Relaxed structures from a DFT study of these cases:
- a 2-atom Rh cluster on α-cristobalite SiO2(101) with 2.4 OSiMe3 and 2.4 OH per nm²
- a single Rh adatom on α-cristobalite SiO2(101) with 2.4 OSiMe3 and 2.4 OH per nm²
- a 3-atom Rh cluster on α-cristobalite SiO2(101) with 2.4 OSiMe3 and 2.4 OH per nm²
- a 4-atom Rh cluster on α-cristobalite SiO2(101) with 2.4 OSiMe3 and 2.4 OH per nm²
- a 5-atom Rh cluster on α-cristobalite SiO2(101) with 2.4 OSiMe3 and 2.4 OH per nm²
- a 6-atom Rh cluster on α-cristobalite SiO2(101) with 2.4 OSiMe3 and 2.4 OH per nm²

They can include metastable forms and reference structures, such as a clean host or a free molecule. Learned potentials proposed many of the starting structures, and made any amorphous part.

A slab (C12H48O64Rh6Si36, net moment 8 μB), relaxed in r2SCAN+rVV10 with the first 40 atoms held:
166
Lattice="12.8567 0 0 -2.0524 12.6918 0 0 0 30.6" pbc="T T F"
H 7.08 2.814 2
H 3.353 5.987 2
H -0.375 9.16 2
H 8.755 12.333 2
H 1.73 0.184 2.474
H 10.859 3.357 2.474
H 7.132 6.53 2.474
H 3.405 9.703 2.474
O 5.86 1.102 3.332
O 2.133 4.275 3.332
O 11.262 7.448 3.332
O 7.535 10.621 3.332
Si 6.589 2.542 3.355
Si 2.862 5.715 3.355
Si -0.866 8.888 3.355
Si 8.264 12.061 3.355
Si 2.254 0.294 3.843
O 9.266 0.518 3.774
Si 11.383 3.467 3.843
O 5.539 3.691 3.774
Si 7.656 6.64 3.843
O 1.812 6.864 3.774
Si 3.929 9.813 3.843
O 10.942 10.037 3.774
O 0 2.816 3.898
O 9.129 5.989 3.898
O 5.402 9.162 3.898
O 1.675 12.335 3.898
Si 5.232 0.017 4.345
O 2.383 1.84 4.29
Si 1.505 3.19 4.345
O 11.512 5.013 4.29
Si 10.634 6.363 4.345
O 7.785 8.186 4.29
Si 6.907 9.536 4.345
O 4.058 11.358 4.29
O 7.806 2.577 4.414
O 4.078 5.75 4.414
O 0.351 8.923 4.414
O 9.48 12.096 4.414
Si 9.107 1.72 4.836
Si 5.38 4.893 4.847
Si 1.649 8.069 4.83
O 10.406 2.677 4.864
O 6.68 5.851 4.864
O 2.953 9.021 4.866
Si 10.778 11.236 4.855
O -0.774 12.19 4.864
O 5.275 0.658 5.828
O 1.511 3.79 5.85
O 10.662 6.995 5.837
O 6.92 10.178 5.831
O 8.915 1.093 6.306
O 5.205 4.308 6.339
O 1.42 7.465 6.301
O 10.588 10.643 6.347
O 1.81 11.66 7.217
Si 4.651 0.384 7.288
Si 0.945 3.531 7.345
O 9.305 5.292 7.27
Si 10.073 6.712 7.313
O 5.552 8.486 7.26
Si 6.337 9.901 7.312
O 0.155 2.124 7.362
O 3.638 1.569 7.686
O -0.063 4.73 7.749
O 9.038 7.872 7.738
O 5.32 11.079 7.748
Si 9.506 1.291 7.793
Si 5.764 4.486 7.845
Si 2.032 7.661 7.775
O 3.483 6.972 7.875
Si -1.724 10.802 7.865
O 10.948 0.597 7.964
O 7.234 3.84 8.009
O -0.245 10.148 7.992
O 9.671 2.855 8.146
O 2.204 9.227 8.147
Si 8.777 4.185 8.324
O 5.883 6.049 8.256
Si 4.984 7.393 8.304
Si 1.288 10.546 8.26
O -1.566 12.355 8.27
O 5.816 0.356 8.407
Si 12.458 1.017 8.41
O 2.156 3.564 8.413
O 11.255 6.71 8.417
O 7.535 9.895 8.388
O 8.442 0.605 8.792
Si 3.474 2.721 8.815
O 4.752 3.716 8.832
Si -0.242 5.929 8.814
O 1.009 6.957 8.793
Si 8.828 9.036 8.843
Si 5.131 12.284 8.809
O 10.113 10.028 8.852
O 4.996 8.054 9.785
O 1.422 11.16 9.78
O 12.537 1.626 9.898
O 8.901 4.717 9.854
H 2.292 11.18 10.198
O 3.32 2.067 10.269
H 9.757 4.62 10.284
O -0.35 5.415 10.339
O 8.558 8.45 10.307
O 4.97 11.776 10.33
H 7.998 12.167 10.442
H 2.775 6.057 10.532
H 5.447 7.559 10.475
H -0.091 0.999 10.639
H 6.788 6.014 10.635
H 2.431 4.397 11.021
H -0.112 8.188 11.021
H 7.717 10.479 10.983
H 10.526 6.466 11.173
Rh -0.264 11.719 11.202
C 2.348 5.439 11.325
C 7.662 11.528 11.269
H 8.256 1.742 11.351
H 5.312 0.18 11.545
H 6 3.181 11.463
Rh 10.124 11.42 11.521
Si 0.575 5.886 11.648
C 6.96 6.421 11.632
H 4.774 4.411 11.72
Si 8.395 7.619 11.728
H 1.505 8.195 11.731
Si 5.912 12.005 11.69
Si 3.814 2.113 11.848
C 0.511 7.756 11.838
H 6.038 6.856 12.037
C 5.114 3.431 12.051
C 9.984 6.733 12.079
C 8.032 1.101 12.208
H 1.396 2.291 12.238
H 2.944 5.585 12.23
Rh -1.143 9.527 12.238
H 8.256 11.728 12.201
C 4.568 0.479 12.283
H 7.177 5.562 12.271
H 1.732 12.387 12.344
H 5.087 9.877 12.614
H 7.119 1.463 12.677
H 9.807 5.825 12.662
H 10.635 7.389 12.678
Rh 0.587 0.52 12.924
H 8.851 1.223 12.924
C 2.291 2.404 12.901
H -0.247 3.944 12.942
H 0.137 8.048 12.852
C 5.148 10.905 12.98
H 5.42 3.512 13.099
C -0.081 5.005 13.146
H 7.126 9.281 13.117
C 8.065 8.736 13.174
H 4.13 11.228 13.205
H 5.051 0.535 13.262
H 2.21 3.397 13.341
H 8.892 9.461 13.286
H 11.836 5.436 13.491
Rh 0.107 11.292 13.617
H 2.263 1.662 13.725
H 5.716 10.905 13.912
Rh 10.505 11.049 13.936
H 0.633 5.078 13.97
H 8.036 8.112 14.074

A slab (C12H48O64Rh6Si36, net moment 2 μB), relaxed in PBEsol with the first 40 atoms held:
166
Lattice="12.8567 0 0 -2.0524 12.6918 0 0 0 30.6" pbc="T T F"
H 7.08 2.814 2
H 3.353 5.987 2
H -0.375 9.16 2
H 8.755 12.333 2
H 1.73 0.184 2.474
H 10.859 3.357 2.474
H 7.132 6.53 2.474
H 3.405 9.703 2.474
O 5.86 1.102 3.332
O 2.133 4.275 3.332
O 11.262 7.448 3.332
O 7.535 10.621 3.332
Si 6.589 2.542 3.355
Si 2.862 5.715 3.355
Si -0.866 8.888 3.355
Si 8.264 12.061 3.355
Si 2.254 0.294 3.843
O 9.266 0.518 3.774
Si 11.383 3.467 3.843
O 5.539 3.691 3.774
Si 7.656 6.64 3.843
O 1.812 6.864 3.774
Si 3.929 9.813 3.843
O 10.942 10.037 3.774
O 0 2.816 3.898
O 9.129 5.989 3.898
O 5.402 9.162 3.898
O 1.675 12.335 3.898
Si 5.232 0.017 4.345
O 2.383 1.84 4.29
Si 1.505 3.19 4.345
O 11.512 5.013 4.29
Si 10.634 6.363 4.345
O 7.785 8.186 4.29
Si 6.907 9.536 4.345
O 4.058 11.358 4.29
O 7.806 2.577 4.414
O 4.078 5.75 4.414
O 0.351 8.923 4.414
O 9.48 12.096 4.414
Si 9.106 1.724 4.841
O 10.417 2.673 4.882
Si 5.377 4.889 4.852
O 6.686 5.847 4.884
Si 1.65 8.065 4.854
O 2.963 9.013 4.884
Si 10.783 11.232 4.874
O -0.769 12.193 4.879
O 1.582 3.804 5.848
O 5.285 0.623 5.853
O 10.677 6.992 5.853
O 6.882 10.144 5.864
O 8.867 1.14 6.326
O 5.164 4.266 6.331
O 1.413 7.464 6.34
O 10.62 10.643 6.381
O 9.56 5.073 7.204
O 0.566 1.84 7.268
Si 1.169 3.34 7.343
Si 10.236 6.54 7.349
O 2.156 11.411 7.288
Si 4.865 0.201 7.368
O 5.81 8.274 7.362
Si 6.48 9.747 7.391
O 11.125 0.611 7.599
Si 9.629 1.195 7.75
O 7.368 3.702 7.724
O 3.6 6.864 7.713
Si 5.872 4.323 7.786
Si 2.109 7.499 7.802
O 3.772 1.266 7.92
O 0.013 4.344 7.89
O -0.079 10.119 7.882
Si -1.596 10.68 7.884
O 9.141 7.554 7.984
O 5.423 10.776 8.066
Si 12.566 0.905 8.29
O 9.733 2.707 8.349
Si 8.853 4.064 8.261
O 5.994 5.854 8.315
Si 5.069 7.193 8.318
O 7.805 9.795 8.321
O 6.149 0.292 8.356
O 2.413 3.449 8.373
O 11.5 6.522 8.37
O 2.218 8.999 8.403
Si 1.441 10.437 8.384
O -1.59 12.185 8.488
O 8.787 0.291 8.778
O 5.006 3.458 8.838
O 1.237 6.575 8.812
Si 3.662 2.547 8.901
Si -0.085 5.639 8.857
Si 8.996 8.882 8.915
O 10.379 9.727 8.865
Si 5.353 12.145 8.943
O 12.415 1.602 9.758
H 12.07 2.513 9.758
O 8.853 4.688 9.771
O 1.557 11.219 9.788
H 8.252 5.438 9.922
O 5.008 7.661 9.871
H 4.207 8.096 10.274
O 3.447 2.101 10.433
O -0.262 5.092 10.379
O 8.658 8.452 10.439
O 5.229 11.917 10.544
H 7.871 2.432 10.632
H 1.503 10.746 10.668
H -0.311 8.031 10.767
H 10.834 7.681 10.924
H 10.209 0.649 11.033
H 6.219 1.997 11.122
H 6.624 6.187 11.179
H 5.702 9.293 11.203
C 7.275 1.967 11.433
H 3.419 5.069 11.409
C -1.075 7.569 11.473
H 0.74 2.942 11.729
Si 7.849 0.224 11.772
Si -0.592 5.804 11.846
C 9.715 0.185 11.899
H 4.971 4.342 11.87
H 10.099 4.638 11.929
Si 7.868 8.208 11.883
Si 3.209 2.646 11.977
H 8.152 5.718 12.023
C 7.317 6.434 12.001
H 8.064 11.856 12
C 3.896 4.37 12.114
Rh 0.437 9.281 12.144
C 6.364 9.302 12.101
H 1.203 1.312 12.268
H 7.393 2.599 12.33
H 6.632 10.349 12.29
C 1.416 2.392 12.4
H 1.782 6.399 12.391
H -1.205 8.143 12.437
Rh 4.08 8.631 12.437
H 4.207 0.542 12.479
C 10.925 4.793 12.642
H 10.018 0.746 12.8
H 11.32 3.803 12.924
H 6.748 6.304 12.938
Rh 2.505 10.312 12.867
C 0.92 5.846 12.964
C 4.163 1.5 13.127
H 3.789 4.791 13.127
H 5.852 8.957 13.071
H 9.645 9.531 13.058
Rh -0.747 11.009 13.08
H 1.326 4.853 13.206
C 9.044 8.627 13.277
H 4.013 12.087 13.325
H 5.202 1.77 13.361
H 1.195 2.655 13.447
Rh 1.927 7.902 13.369
C 5.097 12.321 13.402
H 9.746 7.806 13.485
H 10.532 5.271 13.554
Rh 1.222 12.091 13.587
H 5.59 11.418 13.79
H 0.621 6.302 13.943
H 3.621 1.412 14.107
H 7.257 0.421 14.163
H 8.478 8.821 14.202

A slab (C12H48O64Rh6Si36, net moment 2 μB), relaxed in rev-vdW-DF2 with the first 40 atoms held:
166
Lattice="12.8567 0 0 -2.0524 12.6918 0 0 0 30.6" pbc="T T F"
H 7.08 2.814 2
H 3.353 5.987 2
H -0.375 9.16 2
H 8.755 12.333 2
H 1.73 0.184 2.474
H 10.859 3.357 2.474
H 7.132 6.53 2.474
H 3.405 9.703 2.474
O 5.86 1.102 3.332
O 2.133 4.275 3.332
O 11.262 7.448 3.332
O 7.535 10.621 3.332
Si 6.589 2.542 3.355
Si 2.862 5.715 3.355
Si -0.866 8.888 3.355
Si 8.264 12.061 3.355
Si 2.254 0.294 3.843
O 9.266 0.518 3.774
Si 11.383 3.467 3.843
O 5.539 3.691 3.774
Si 7.656 6.64 3.843
O 1.812 6.864 3.774
Si 3.929 9.813 3.843
O 10.942 10.037 3.774
O 0 2.816 3.898
O 9.129 5.989 3.898
O 5.402 9.162 3.898
O 1.675 12.335 3.898
Si 5.232 0.017 4.345
O 2.383 1.84 4.29
Si 1.505 3.19 4.345
O 11.512 5.013 4.29
Si 10.634 6.363 4.345
O 7.785 8.186 4.29
Si 6.907 9.536 4.345
O 4.058 11.358 4.29
O 7.806 2.577 4.414
O 4.078 5.75 4.414
O 0.351 8.923 4.414
O 9.48 12.096 4.414
Si 9.105 1.722 4.848
O 10.419 2.673 4.892
Si 5.375 4.887 4.858
O 6.688 5.846 4.894
Si 1.647 8.061 4.861
O 2.965 9.01 4.894
Si 10.781 11.229 4.881
O -0.767 12.192 4.891
O 5.29 0.648 5.844
O 1.591 3.813 5.847
O 10.682 7.009 5.851
O 6.877 10.159 5.863
O 8.864 1.126 6.33
O 5.148 4.259 6.337
O 1.396 7.447 6.344
O 10.606 10.626 6.387
O 0.526 1.852 7.25
O 9.536 5.081 7.17
O 2.117 11.411 7.215
Si 4.821 0.208 7.34
Si 1.141 3.352 7.334
Si 10.211 6.554 7.339
O 5.789 8.266 7.328
Si 6.444 9.753 7.383
O 11.106 0.576 7.645
O 7.353 3.683 7.732
O 3.582 6.832 7.723
Si 9.611 1.182 7.765
Si 5.855 4.308 7.797
O -0.019 4.372 7.85
Si 2.094 7.487 7.809
O 3.711 1.272 7.869
O -0.095 10.076 7.897
Si -1.607 10.666 7.894
O 9.104 7.574 7.956
O 5.366 10.773 8.05
Si 8.847 4.067 8.242
Si 12.566 0.897 8.294
O 9.73 2.708 8.346
O 5.985 5.846 8.328
Si 5.058 7.189 8.305
O 7.756 9.811 8.34
Si 1.439 10.436 8.341
O 6.086 0.297 8.359
O 2.366 3.454 8.397
O 11.457 6.53 8.389
O 2.234 9.002 8.381
O -1.565 12.183 8.476
O 8.734 0.292 8.779
O 4.973 3.441 8.839
O 1.202 6.588 8.834
Si 3.622 2.531 8.888
Si -0.119 5.64 8.855
Si 8.955 8.888 8.915
O 10.341 9.739 8.886
Si 5.295 12.144 8.936
O 8.858 4.739 9.737
O 1.593 11.275 9.713
O 12.45 1.598 9.767
H 12.119 2.513 9.793
O 4.999 7.711 9.847
H 8.264 5.499 9.865
H 4.189 8.15 10.212
O 3.417 2.043 10.413
O -0.293 5.046 10.365
O 8.605 8.421 10.429
H 7.79 2.428 10.501
O 5.171 11.925 10.542
H 1.5 10.845 10.604
H -0.503 7.93 10.752
H 10.655 7.537 10.907
H 10.166 0.97 11.112
H 6.173 2.021 11.101
H 6.559 6.151 11.136
H 3.172 5.074 11.187
H 5.704 9.449 11.188
C 7.243 2.003 11.354
H 8.059 11.928 11.444
C 11.601 7.464 11.456
H 4.795 4.483 11.601
Si 7.836 0.266 11.73
H 0.694 3.051 11.705
C 9.718 0.212 11.77
H 9.986 4.479 11.838
Si -0.727 5.71 11.834
Si 3.146 2.687 11.919
C 3.738 4.46 11.908
Si 7.797 8.188 11.871
C 7.209 6.418 11.983
Rh 0.349 9.31 12.011
H 1.089 1.374 12.115
H 8.037 5.699 12.056
C 6.343 9.354 12.083
H 7.412 2.674 12.212
C 1.344 2.426 12.331
H 11.479 8.048 12.395
H 6.679 10.362 12.35
H 1.592 6.346 12.502
Rh 3.951 8.65 12.464
H 4.416 0.709 12.607
C 10.801 4.625 12.562
H 10.081 0.396 12.794
H 11.218 3.635 12.809
Rh 2.377 10.367 12.829
Rh -0.89 11.113 12.776
H 3.663 4.943 12.894
H 6.599 6.309 12.895
C 0.721 5.815 13.038
H 5.783 9.001 13.015
C 4.158 1.67 13.149
H 9.551 9.478 13.115
C 8.947 8.573 13.302
H 4.096 12.037 13.345
H 1.127 2.622 13.392
H 1.114 4.851 13.384
Rh 1.765 7.975 13.404
C 5.136 12.408 13.404
H 5.126 2.094 13.452
H 10.388 5.053 13.489
H 9.635 7.749 13.535
Rh 1.059 12.178 13.458
H 0.356 6.349 13.946
H 5.735 11.608 13.86
H 7.193 0.571 14.1
H 3.594 1.508 14.101
H 8.344 8.761 14.205

A slab (C12H48O64Rh6Si36, net moment 6 μB), relaxed in PBEsol with the first 40 atoms held:
166
Lattice="12.8567 0 0 -2.0524 12.6918 0 0 0 30.6" pbc="T T F"
H 7.08 2.814 2
H 3.353 5.987 2
H -0.375 9.16 2
H 8.755 12.333 2
H 1.73 0.184 2.474
H 10.859 3.357 2.474
H 7.132 6.53 2.474
H 3.405 9.703 2.474
O 5.86 1.102 3.332
O 2.133 4.275 3.332
O 11.262 7.448 3.332
O 7.535 10.621 3.332
Si 6.589 2.542 3.355
Si 2.862 5.715 3.355
Si -0.866 8.888 3.355
Si 8.264 12.061 3.355
Si 2.254 0.294 3.843
O 9.266 0.518 3.774
Si 11.383 3.467 3.843
O 5.539 3.691 3.774
Si 7.656 6.64 3.843
O 1.812 6.864 3.774
Si 3.929 9.813 3.843
O 10.942 10.037 3.774
O 0 2.816 3.898
O 9.129 5.989 3.898
O 5.402 9.162 3.898
O 1.675 12.335 3.898
Si 5.232 0.017 4.345
O 2.383 1.84 4.29
Si 1.505 3.19 4.345
O 11.512 5.013 4.29
Si 10.634 6.363 4.345
O 7.785 8.186 4.29
Si 6.907 9.536 4.345
O 4.058 11.358 4.29
O 7.806 2.577 4.414
O 4.078 5.75 4.414
O 0.351 8.923 4.414
O 9.48 12.096 4.414
Si 9.111 1.719 4.848
Si 1.651 8.068 4.846
O 10.413 2.679 4.881
Si 5.381 4.892 4.857
O 6.686 5.851 4.881
O 2.959 9.021 4.883
Si 10.779 11.234 4.865
O -0.768 12.19 4.882
O 10.665 7.008 5.841
O 6.926 10.174 5.843
O 5.283 0.626 5.854
O 1.514 3.768 5.869
O 8.929 1.094 6.327
O 1.42 7.476 6.333
O 5.196 4.3 6.354
O 10.57 10.633 6.358
Si 4.707 0.353 7.344
O 9.389 5.236 7.264
Si 10.112 6.683 7.331
O 5.598 8.453 7.285
Si 6.377 9.874 7.341
O 1.857 11.628 7.309
Si 1.004 3.502 7.39
O 0.247 2.073 7.457
Si 9.562 1.27 7.809
O 3.692 1.539 7.759
Si 5.812 4.465 7.848
O -0.029 4.683 7.81
Si 2.062 7.638 7.81
O 9.033 7.792 7.805
O 5.353 11.039 7.815
O 11.008 0.563 7.948
O 7.285 3.801 7.948
O 3.519 6.942 7.863
O -0.223 10.072 7.943
Si -1.706 10.742 7.873
O 9.736 2.828 8.202
O 2.238 9.198 8.238
Si 8.818 4.155 8.329
O 5.941 6.024 8.282
Si 5.015 7.36 8.332
Si 1.284 10.502 8.316
O -1.517 12.283 8.333
O 2.242 3.581 8.436
O 11.312 6.709 8.422
O 7.589 9.881 8.411
O 5.883 0.335 8.463
Si 12.507 0.954 8.475
O 8.521 0.574 8.833
Si 3.543 2.715 8.873
O 4.844 3.688 8.883
Si -0.208 5.901 8.862
O 1.068 6.908 8.853
Si 8.854 8.986 8.895
O 10.172 9.938 8.881
Si 5.201 12.256 8.876
O 4.986 7.987 9.832
O 8.862 4.705 9.863
O 1.279 11.084 9.869
O 12.535 1.499 9.996
O 3.362 2.108 10.349
H 9.721 4.664 10.317
H 2.13 11.138 10.341
O -0.38 5.405 10.396
O 8.551 8.451 10.38
O 5.081 11.781 10.423
H 5.538 7.523 10.489
H 8.162 12.255 10.52
H -0.048 0.847 10.712
H 6.787 5.992 10.69
H 2.741 6.141 10.751
H 2.422 4.429 11.129
H 7.895 10.577 11.175
H 8.33 1.864 11.303
H -0.377 8.124 11.274
Rh -0.403 11.554 11.281
H 10.456 6.319 11.35
C 7.819 11.66 11.384
C 2.294 5.46 11.49
H 5.339 0.162 11.638
H 5.951 3.294 11.694
C 6.909 6.441 11.687
Si 0.497 5.848 11.758
Si 8.356 7.624 11.811
H 1.348 8.191 11.799
Si 6.042 12.121 11.76
Si 3.798 2.106 11.953
H 5.966 6.898 12.044
C 0.381 7.714 12.011
Rh 10.093 11.208 11.954
H 4.655 4.454 12.051
C 8.086 1.244 12.18
H 1.367 2.07 12.204
C 9.919 6.718 12.222
C 5.04 3.453 12.292
H 8.365 11.983 12.338
C 4.566 0.465 12.363
H 2.844 5.569 12.439
H 7.089 5.598 12.374
H 1.697 12.38 12.38
H 7.122 1.579 12.588
Rh -1.104 9.429 12.602
H 10.604 7.438 12.736
H 5.141 10.072 12.846
H 8.86 1.433 12.944
C 2.214 2.295 12.935
H 9.71 5.897 12.929
Rh 0.742 0.404 13.029
H -0.3 3.828 12.959
H 0.112 7.921 13.095
H 7.111 9.37 13.123
C -0.198 4.898 13.198
C 8.011 8.754 13.244
C 5.327 11.113 13.153
H 2.002 3.298 13.331
H 5.019 0.502 13.368
H 5.327 3.44 13.357
H 8.883 9.422 13.441
H 11.672 5.281 13.497
H 4.363 11.541 13.467
Rh 0.28 11.285 13.632
H 2.236 1.574 13.806
H 5.997 11.106 14.027
H 0.472 4.99 14.069
H 7.863 8.117 14.135
Rh 10.791 10.981 14.288

A slab (C12H48O64Rh6Si36, net moment 6 μB), relaxed in rev-vdW-DF2 with the first 40 atoms held:
166
Lattice="12.8567 0 0 -2.0524 12.6918 0 0 0 30.6" pbc="T T F"
H 7.08 2.814 2
H 3.353 5.987 2
H -0.375 9.16 2
H 8.755 12.333 2
H 1.73 0.184 2.474
H 10.859 3.357 2.474
H 7.132 6.53 2.474
H 3.405 9.703 2.474
O 5.86 1.102 3.332
O 2.133 4.275 3.332
O 11.262 7.448 3.332
O 7.535 10.621 3.332
Si 6.589 2.542 3.355
Si 2.862 5.715 3.355
Si -0.866 8.888 3.355
Si 8.264 12.061 3.355
Si 2.254 0.294 3.843
O 9.266 0.518 3.774
Si 11.383 3.467 3.843
O 5.539 3.691 3.774
Si 7.656 6.64 3.843
O 1.812 6.864 3.774
Si 3.929 9.813 3.843
O 10.942 10.037 3.774
O 0 2.816 3.898
O 9.129 5.989 3.898
O 5.402 9.162 3.898
O 1.675 12.335 3.898
Si 5.232 0.017 4.345
O 2.383 1.84 4.29
Si 1.505 3.19 4.345
O 11.512 5.013 4.29
Si 10.634 6.363 4.345
O 7.785 8.186 4.29
Si 6.907 9.536 4.345
O 4.058 11.358 4.29
O 7.806 2.577 4.414
O 4.078 5.75 4.414
O 0.351 8.923 4.414
O 9.48 12.096 4.414
Si 1.65 8.065 4.849
Si 9.108 1.715 4.854
O 10.414 2.677 4.891
Si 5.38 4.89 4.864
O 6.688 5.851 4.891
O 2.961 9.021 4.893
Si 10.778 11.23 4.874
O -0.767 12.191 4.891
O 5.272 0.645 5.85
O 10.666 7 5.849
O 6.93 10.184 5.843
O 1.517 3.793 5.862
O 8.907 1.071 6.327
O 1.407 7.452 6.328
O 5.19 4.29 6.36
O 10.579 10.62 6.37
Si 4.666 0.373 7.33
O 9.341 5.251 7.286
Si 10.082 6.696 7.335
O 5.572 8.456 7.26
Si 6.347 9.887 7.33
O 1.827 11.636 7.292
O 0.202 2.084 7.395
Si 0.961 3.519 7.369
O 3.634 1.556 7.729
Si 9.541 1.247 7.813
O -0.083 4.702 7.774
Si 2.053 7.624 7.804
O 9.01 7.833 7.77
O 5.304 11.056 7.772
Si 5.792 4.457 7.864
O 3.508 6.913 7.867
Si -1.711 10.75 7.895
O 10.988 0.533 7.951
O 7.262 3.777 7.988
O -0.229 10.07 8.002
O 9.731 2.815 8.181
O 2.249 9.193 8.203
Si 8.805 4.137 8.343
O 5.938 6.025 8.289
Si 5.006 7.362 8.32
Si 1.297 10.5 8.32
O -1.513 12.304 8.325
Si 12.492 0.969 8.442
O 2.178 3.59 8.447
O 7.541 9.896 8.427
O 5.843 0.371 8.455
O 11.268 6.722 8.45
O 8.491 0.563 8.843
O 1.039 6.917 8.846
Si 3.487 2.719 8.865
O 4.791 3.698 8.885
Si -0.239 5.905 8.854
Si 8.823 9.003 8.89
O 10.136 9.974 8.904
Si 5.15 12.261 8.855
O 4.981 8.038 9.807
O 12.529 1.574 9.947
O 8.886 4.659 9.892
O 1.373 11.077 9.876
O 3.315 2.085 10.335
H 9.737 4.54 10.346
H 2.25 11.11 10.3
O -0.364 5.378 10.385
O 8.53 8.416 10.361
O 4.995 11.746 10.387
H 5.445 7.55 10.509
H 8.081 12.147 10.554
H -0.067 0.952 10.687
H 6.757 5.944 10.691
H 2.767 6.116 10.656
H 2.465 4.414 11.072
H 7.756 10.441 11.072
H 10.482 6.363 11.231
H -0.273 8.133 11.212
H 8.304 1.739 11.377
C 2.344 5.447 11.419
C 7.708 11.496 11.364
Rh -0.284 11.655 11.37
H 6.037 3.219 11.498
H 5.34 0.168 11.55
Si 0.546 5.834 11.726
C 6.906 6.387 11.684
H 4.795 4.439 11.822
Si 8.361 7.567 11.788
H 1.421 8.181 11.792
Rh 10.147 11.306 11.794
Si 5.945 11.993 11.756
Si 3.855 2.121 11.914
C 0.444 7.708 11.967
C 5.156 3.447 12.116
C 9.938 6.647 12.139
H 5.972 6.846 12.056
C 4.621 0.477 12.32
C 8.084 1.105 12.252
H 2.92 5.577 12.349
H 8.257 11.693 12.335
H 1.436 2.244 12.37
H 7.101 5.546 12.367
H 1.777 12.389 12.413
Rh -1.131 9.478 12.534
H 7.174 1.482 12.731
H 9.732 5.742 12.731
H 10.601 7.301 12.741
H 5.078 9.871 12.689
H 8.919 1.228 12.962
C 2.354 2.394 13.011
H -0.291 3.839 12.951
H 0.144 7.929 13.029
Rh 0.698 0.474 13.083
C 5.173 10.903 13.063
H 5.483 3.498 13.168
C -0.131 4.901 13.195
H 7.115 9.244 13.202
H 5.14 0.534 13.289
C 8.039 8.66 13.264
H 4.163 11.252 13.318
H 2.254 3.399 13.442
H 8.889 9.35 13.449
H 11.773 5.321 13.539
Rh 0.184 11.306 13.787
H 2.379 1.666 13.857
H 0.577 4.951 14.037
H 5.77 10.886 13.987
H 7.954 7.992 14.139
Rh 10.632 11.003 14.207
